Relaxed structures from a DFT study of a vacancy of P in GaP (F-43m)

They can include metastable forms, forms that only their symmetry keeps from distorting, and reference structures, such as a clean host or a free molecule. Many lattices were held, and may come from another functional. Learned potentials proposed many of the starting structures, and made any amorphous part.

A supercell with the defect (108 Ga and 107 P atoms, net moment 1 μB), relaxed in HSE06:
215
Lattice="0 0 16.3558 0 16.3559 0 -16.3559 0 0" pbc="T T T"
Ga -13.645 2.699 0.004
Ga -10.918 5.45 0.001
Ga -5.436 5.442 0.001
Ga -0.004 5.445 0.006
Ga -13.64 8.185 0.001
Ga -8.169 8.171 -0.001
Ga -2.719 8.183 0.004
Ga -0.002 10.93 0.004
Ga -8.185 13.629 -0.001
Ga -10.901 16.352 0.004
Ga -2.769 13.769 0.12
Ga -0.013 16.071 0.284
P -4.111 1.357 1.34
P -14.98 12.29 1.341
P -14.995 1.323 1.389
P -9.541 1.367 1.363
P -12.279 4.077 1.366
P -6.814 4.09 1.36
P -1.362 4.074 1.364
P -14.998 6.815 1.363
P -9.545 6.814 1.363
P -4.081 6.815 1.363
P -12.273 9.546 1.361
P -6.81 9.545 1.365
P -1.361 9.555 1.361
P -9.541 12.262 1.363
P -4.099 12.286 1.382
P -12.261 14.992 1.364
P -6.827 14.993 1.362
Ga -16.336 13.899 2.457
Ga -2.769 16.236 2.586
Ga -8.185 0.001 2.727
Ga -10.893 2.737 2.729
Ga -5.457 2.724 2.73
Ga -0.004 2.7 2.724
Ga -13.641 5.445 2.726
Ga -2.719 5.447 2.722
Ga -8.169 5.461 2.726
Ga -10.914 8.176 2.724
Ga -5.435 8.19 2.724
Ga -0.003 8.185 2.721
Ga -13.635 10.92 2.723
Ga -8.185 10.896 2.728
Ga -2.7 10.944 2.726
Ga -10.9 13.632 2.724
Ga -5.486 13.619 2.737
Ga -13.591 0.021 2.751
P -1.31 12.415 3.941
P -1.389 1.27 3.996
P -12.238 1.38 4.106
P -6.821 1.364 4.089
P -15.004 4.075 4.087
P -9.533 4.101 4.092
P -4.085 4.082 4.081
P -12.279 6.814 4.088
P -6.8 6.823 4.087
P -1.362 6.816 4.085
P -9.547 9.534 4.09
P -14.998 9.555 4.077
P -4.068 9.564 4.08
P -12.263 12.269 4.087
P -6.833 12.256 4.1
P -14.98 15.014 4.065
P -9.541 14.993 4.093
P -4.099 14.974 4.07
Ga -5.45 0.005 5.442
Ga -2.725 2.677 5.402
Ga -0.004 5.446 5.447
Ga -13.642 8.185 5.449
Ga -2.718 8.191 5.446
Ga -0.006 10.985 5.37
Ga -13.635 13.633 5.436
Ga -2.7 13.63 5.411
Ga -0.002 16.352 5.425
Ga -10.893 0.002 5.464
Ga -13.63 2.728 5.455
Ga -8.177 2.732 5.458
Ga -10.908 5.457 5.453
Ga -5.441 5.453 5.451
Ga -8.173 8.178 5.451
Ga -10.906 10.902 5.453
Ga -5.444 10.905 5.45
Ga -8.185 13.628 5.459
P -15.003 1.361 6.802
P -9.534 1.366 6.827
P -4.084 1.355 6.807
P -12.27 4.093 6.819
P -6.806 4.092 6.817
P -1.37 4.061 6.787
P -15.001 6.815 6.812
P -9.539 6.816 6.815
P -4.077 6.821 6.811
P -12.273 9.541 6.815
P -6.808 9.542 6.814
P -1.348 9.585 6.771
P -14.998 12.278 6.8
P -9.547 12.265 6.822
P -4.068 12.275 6.792
P -12.273 14.995 6.809
P -6.81 14.991 6.811
P -1.361 14.994 6.8
Ga -13.64 -0.001 8.171
Ga -8.169 0.001 8.185
Ga -10.909 2.727 8.184
Ga -5.442 2.726 8.177
Ga -0.004 2.721 8.172
Ga -2.72 5.442 8.168
Ga -13.637 5.454 8.181
Ga -8.176 5.453 8.179
Ga -10.905 8.179 8.177
Ga -5.445 8.178 8.178
Ga -0.006 8.196 8.16
Ga -13.642 10.907 8.171
Ga -8.173 10.905 8.178
Ga -2.718 10.91 8.164
Ga -10.914 13.631 8.179
Ga -5.435 13.631 8.166
Ga -0.003 13.635 8.171
Ga -2.719 16.351 8.173
P -12.28 1.362 9.541
P -6.801 1.362 9.547
P -1.362 1.359 9.542
P -15.001 4.085 9.542
P -9.54 4.089 9.543
P -4.078 4.086 9.545
P -12.269 6.815 9.541
P -6.81 6.815 9.54
P -1.359 6.815 9.541
P -15.001 9.544 9.541
P -9.539 9.541 9.539
P -4.077 9.545 9.535
P -12.279 12.268 9.542
P -6.8 12.269 9.533
P -1.362 12.27 9.539
P -14.998 14.993 9.541
P -9.545 14.993 9.541
P -4.081 14.993 9.54
Ga -5.436 -0.001 10.914
Ga -13.643 2.721 10.913
Ga -8.174 2.725 10.904
Ga -2.718 2.721 10.916
Ga -0.006 5.433 10.923
Ga -10.906 5.45 10.905
Ga -5.446 5.453 10.903
Ga -13.637 8.175 10.902
Ga -8.176 8.177 10.903
Ga -2.72 8.188 10.913
Ga -10.908 10.903 10.899
Ga -5.441 10.905 10.903
Ga -0.004 10.909 10.91
Ga -13.641 13.63 10.911
Ga -8.169 13.63 10.895
Ga -2.719 13.634 10.908
Ga -0.004 16.349 10.911
Ga -10.917 16.354 10.905
P -15.001 1.349 12.284
P -9.549 1.364 12.261
P -4.071 1.357 12.286
P -1.35 4.045 12.311
P -12.275 4.088 12.268
P -6.81 4.089 12.267
P -15.001 6.814 12.271
P -9.54 6.813 12.267
P -4.078 6.811 12.27
P -12.27 9.537 12.263
P -6.806 9.539 12.264
P -1.37 9.569 12.294
P -15.004 12.268 12.28
P -9.533 12.264 12.255
P -4.085 12.274 12.274
P -12.279 14.99 12.279
P -6.814 14.995 12.266
P -1.362 14.991 12.282
Ga -8.186 0.002 13.621
Ga -10.909 2.726 13.63
Ga -5.446 2.726 13.63
Ga -13.643 5.443 13.634
Ga -2.718 5.44 13.635
Ga -8.174 5.452 13.63
Ga -10.909 8.172 13.629
Ga -5.442 8.179 13.63
Ga -0.004 8.184 13.635
Ga -13.63 10.901 13.628
Ga -8.177 10.898 13.624
Ga -10.893 13.627 13.618
Ga -5.457 13.626 13.632
Ga -2.705 0.003 13.667
Ga -0.009 2.643 13.713
Ga -2.725 10.953 13.679
Ga -0.004 13.632 13.656
Ga -13.645 16.351 13.657
P -12.266 1.358 14.998
P -6.835 1.376 14.98
P -15.001 4.072 15.006
P -9.549 4.095 14.991
P -4.071 4.069 14.999
P -12.28 6.814 14.994
P -6.801 6.809 14.994
P -1.362 6.813 14.996
P -9.534 9.529 14.989
P -4.084 9.549 15.001
P -15.003 9.554 14.995
P -12.238 12.249 14.975
P -6.821 12.266 14.992
P -14.995 14.967 15.032
P -9.541 14.993 14.988
P -4.111 15.016 14.999
P -1.314 1.214 15.142
P -1.388 12.359 15.085
Ga -5.489 0.013 16.342
Ga -13.591 13.604 16.334
Ga -8.186 2.734 16.354
Ga -2.705 2.688 16.353
Ga -10.893 10.892 16.354
Ga -5.45 10.913 16.351
